Relaxed structures from a DFT study of the reaction AsH2* + H* → AsH* + H2(g) (elimination from an adsorbed fragment; the group's H leaves with the other site's H) at two neighbouring rebonded atoms at a step's foot (Si-AsH2 and Si-H) on otherwise H-covered Si(001)-2×1 with rebonded SB steps

They can include metastable forms and reference structures, such as a clean host or a free molecule. Learned potentials proposed many of the starting structures, and made any amorphous part.

A slab (AsH91Si204), relaxed in r2SCAN+rVV10 with the first 128 atoms held:
296
Lattice="15.3748 0 0 0 30.7495 0 0 0 25" pbc="T T F"
H 1.922 0.789 6
H 5.766 0.789 6
H 9.609 0.789 6
H 13.453 0.789 6
H 1.922 3.055 6
H 5.766 3.055 6
H 9.609 3.055 6
H 13.453 3.055 6
H 1.922 4.633 6
H 5.766 4.633 6
H 9.609 4.633 6
H 13.453 4.633 6
H 1.922 6.899 6
H 5.766 6.899 6
H 9.609 6.899 6
H 13.453 6.899 6
H 1.922 8.476 6
H 5.766 8.476 6
H 9.609 8.476 6
H 13.453 8.476 6
H 1.922 10.742 6
H 5.766 10.742 6
H 9.609 10.742 6
H 13.453 10.742 6
H 1.922 12.32 6
H 5.766 12.32 6
H 9.609 12.32 6
H 13.453 12.32 6
H 1.922 14.586 6
H 5.766 14.586 6
H 9.609 14.586 6
H 13.453 14.586 6
H 1.922 16.164 6
H 5.766 16.164 6
H 9.609 16.164 6
H 13.453 16.164 6
H 1.922 18.43 6
H 5.766 18.43 6
H 9.609 18.43 6
H 13.453 18.43 6
H 1.922 20.007 6
H 5.766 20.007 6
H 9.609 20.007 6
H 13.453 20.007 6
H 1.922 22.273 6
H 5.766 22.273 6
H 9.609 22.273 6
H 13.453 22.273 6
H 1.922 23.851 6
H 5.766 23.851 6
H 9.609 23.851 6
H 13.453 23.851 6
H 1.922 26.117 6
H 5.766 26.117 6
H 9.609 26.117 6
H 13.453 26.117 6
H 1.922 27.695 6
H 5.766 27.695 6
H 9.609 27.695 6
H 13.453 27.695 6
H 1.922 29.961 6
H 5.766 29.961 6
H 9.609 29.961 6
H 13.453 29.961 6
Si 1.922 1.922 6.968
Si 5.766 1.922 6.968
Si 9.609 1.922 6.968
Si 13.453 1.922 6.968
Si 1.922 5.766 6.968
Si 5.766 5.766 6.968
Si 9.609 5.766 6.968
Si 13.453 5.766 6.968
Si 1.922 9.609 6.968
Si 5.766 9.609 6.968
Si 9.609 9.609 6.968
Si 13.453 9.609 6.968
Si 1.922 13.453 6.968
Si 5.766 13.453 6.968
Si 9.609 13.453 6.968
Si 13.453 13.453 6.968
Si 1.922 17.297 6.968
Si 5.766 17.297 6.968
Si 9.609 17.297 6.968
Si 13.453 17.297 6.968
Si 1.922 21.14 6.968
Si 5.766 21.14 6.968
Si 9.609 21.14 6.968
Si 13.453 21.14 6.968
Si 1.922 24.984 6.968
Si 5.766 24.984 6.968
Si 9.609 24.984 6.968
Si 13.453 24.984 6.968
Si 1.922 28.828 6.968
Si 5.766 28.828 6.968
Si 9.609 28.828 6.968
Si 13.453 28.828 6.968
Si 0 1.922 8.327
Si 3.844 1.922 8.327
Si 7.687 1.922 8.327
Si 11.531 1.922 8.327
Si 0 5.766 8.327
Si 3.844 5.766 8.327
Si 7.687 5.766 8.327
Si 11.531 5.766 8.327
Si 0 9.609 8.327
Si 3.844 9.609 8.327
Si 7.687 9.609 8.327
Si 11.531 9.609 8.327
Si 0 13.453 8.327
Si 3.844 13.453 8.327
Si 7.687 13.453 8.327
Si 11.531 13.453 8.327
Si 0 17.297 8.327
Si 3.844 17.297 8.327
Si 7.687 17.297 8.327
Si 11.531 17.297 8.327
Si 0 21.14 8.327
Si 3.844 21.14 8.327
Si 7.687 21.14 8.327
Si 11.531 21.14 8.327
Si 0 24.984 8.327
Si 3.844 24.984 8.327
Si 7.687 24.984 8.327
Si 11.531 24.984 8.327
Si 0 28.828 8.327
Si 3.844 28.828 8.327
Si 7.687 28.828 8.327
Si 11.531 28.828 8.327
Si 0.001 3.843 9.63
Si 3.843 3.843 9.63
Si 7.688 3.844 9.63
Si 11.53 3.844 9.63
Si 3.88 11.516 9.643
Si 7.624 11.536 9.587
Si 11.594 11.536 9.587
Si 15.338 11.516 9.643
Si 3.863 26.91 9.616
Si 7.668 26.911 9.616
Si 11.551 26.911 9.616
Si 15.355 26.91 9.616
Si 3.869 15.378 9.673
Si 7.659 15.382 9.666
Si 11.56 15.382 9.666
Si 15.35 15.378 9.673
Si 3.876 19.218 9.71
Si 7.655 19.219 9.711
Si 11.564 19.219 9.711
Si 15.342 19.218 9.71
Si 3.869 23.056 9.669
Si 7.662 23.057 9.669
Si 11.556 23.057 9.669
Si 15.35 23.056 9.669
Si 3.852 7.724 9.807
Si 7.67 7.711 9.781
Si 11.549 7.711 9.781
Si 15.367 7.724 9.807
Si 3.846 30.719 9.795
Si 7.686 30.719 9.795
Si 11.533 30.719 9.795
Si 15.373 30.719 9.795
Si 9.609 11.595 10.712
Si 1.922 3.843 10.945
Si 5.766 3.841 10.944
Si 9.609 3.85 10.947
Si 13.453 3.841 10.944
Si 1.922 11.49 10.877
Si 9.609 15.413 10.937
Si 1.922 26.939 10.869
Si 9.609 26.943 10.869
Si 5.79 11.541 11.025
Si 13.428 11.541 11.025
Si 1.922 15.372 10.959
Si 1.922 19.215 11.007
Si 9.609 19.229 11.006
Si 1.922 23.054 10.953
Si 9.609 23.06 10.953
Si 5.766 26.856 10.958
Si 13.453 26.856 10.958
Si 5.768 15.414 11.08
Si 13.451 15.414 11.08
Si 5.766 23.007 11.073
Si 13.453 23.007 11.073
Si 9.609 7.738 11.165
Si 1.922 7.76 11.241
Si 5.765 19.215 11.173
Si 13.453 19.215 11.173
Si 1.922 30.678 11.234
Si 5.766 30.659 11.245
Si 9.609 30.681 11.234
Si 13.452 30.659 11.246
Si 5.778 7.783 11.276
Si 13.441 7.783 11.276
Si 9.609 13.419 12.111
Si 9.609 9.899 12.227
Si 1.922 13.385 12.173
Si 1.922 25.042 12.161
Si 9.609 25.046 12.161
Si 1.922 17.265 12.305
Si 9.609 17.283 12.304
Si 1.922 21.166 12.304
Si 9.609 21.174 12.305
Si 5.766 24.966 12.338
Si 13.453 24.965 12.338
Si 1.922 2.008 12.428
Si 5.767 2.003 12.427
Si 9.609 2.013 12.428
Si 13.452 2.003 12.428
Si 1.922 5.676 12.43
Si 5.766 5.678 12.427
Si 9.609 5.691 12.428
Si 13.453 5.678 12.427
Si 5.773 13.458 12.361
Si 13.445 13.458 12.361
Si 1.922 9.847 12.538
Si 1.922 28.587 12.525
Si 9.609 28.59 12.526
Si 5.765 17.267 12.555
Si 13.454 17.267 12.555
Si 5.765 21.162 12.556
Si 13.453 21.162 12.556
Si 5.765 28.557 12.559
Si 13.453 28.557 12.559
Si 5.84 9.854 12.69
Si 13.379 9.854 12.69
Si -0.001 2.636 13.642
Si 3.845 2.636 13.642
Si 7.688 2.641 13.642
Si 11.531 2.641 13.642
Si -0.002 5.046 13.643
Si 3.845 5.046 13.643
Si 7.688 5.053 13.642
Si 11.531 5.052 13.642
Si 0.06 13.128 13.584
Si 3.783 13.128 13.584
Si 7.784 13.131 13.55
Si 11.434 13.131 13.55
Si 0.063 25.302 13.567
Si 3.781 25.302 13.567
Si 7.75 25.303 13.567
Si 11.469 25.303 13.567
Si 7.952 10.643 13.727
Si 11.267 10.643 13.727
Si 0.024 27.801 13.736
Si 3.82 27.801 13.736
Si 7.711 27.802 13.737
Si 11.508 27.802 13.736
Si 0.018 10.627 13.774
Si 3.825 10.626 13.774
Si 0.116 17.179 13.805
Si 3.728 17.179 13.805
Si 7.802 17.18 13.801
Si 11.417 17.18 13.801
Si 0.116 21.255 13.803
Si 3.728 21.255 13.803
Si 7.803 21.256 13.804
Si 11.416 21.256 13.804
Si 0.712 15.068 14.908
Si 3.132 15.068 14.908
Si 8.404 15.064 14.889
Si 10.814 15.064 14.89
Si 0.712 23.368 14.9
Si 3.132 23.368 14.9
Si 8.399 23.369 14.901
Si 10.82 23.369 14.901
H -0.001 2.109 15.04
H 3.845 2.108 15.039
H 7.689 2.115 15.04
H 11.529 2.115 15.04
H 3.845 5.573 15.041
H 7.689 5.58 15.039
H 11.53 5.58 15.039
H 15.373 5.573 15.041
Si 0.715 19.217 14.98
Si 3.129 19.217 14.98
Si 8.402 19.217 14.98
Si 10.817 19.217 14.98
H 9.609 8.621 15.135
H 0.039 28.292 15.146
H 3.804 28.293 15.146
H 7.726 28.294 15.146
H 11.493 28.294 15.146
H 0.092 10.157 15.189
H 3.752 10.157 15.189
As 9.609 10.096 15.536
H 7.906 15.049 16.297
H 11.313 15.049 16.298
H 0.227 15.075 16.321
H 3.617 15.075 16.321
H 0.227 23.368 16.313
H 3.617 23.368 16.313
H 7.915 23.371 16.314
H 11.304 23.371 16.314
H 0.221 19.218 16.39
H 3.623 19.218 16.39
H 7.909 19.219 16.39
H 11.31 19.219 16.39
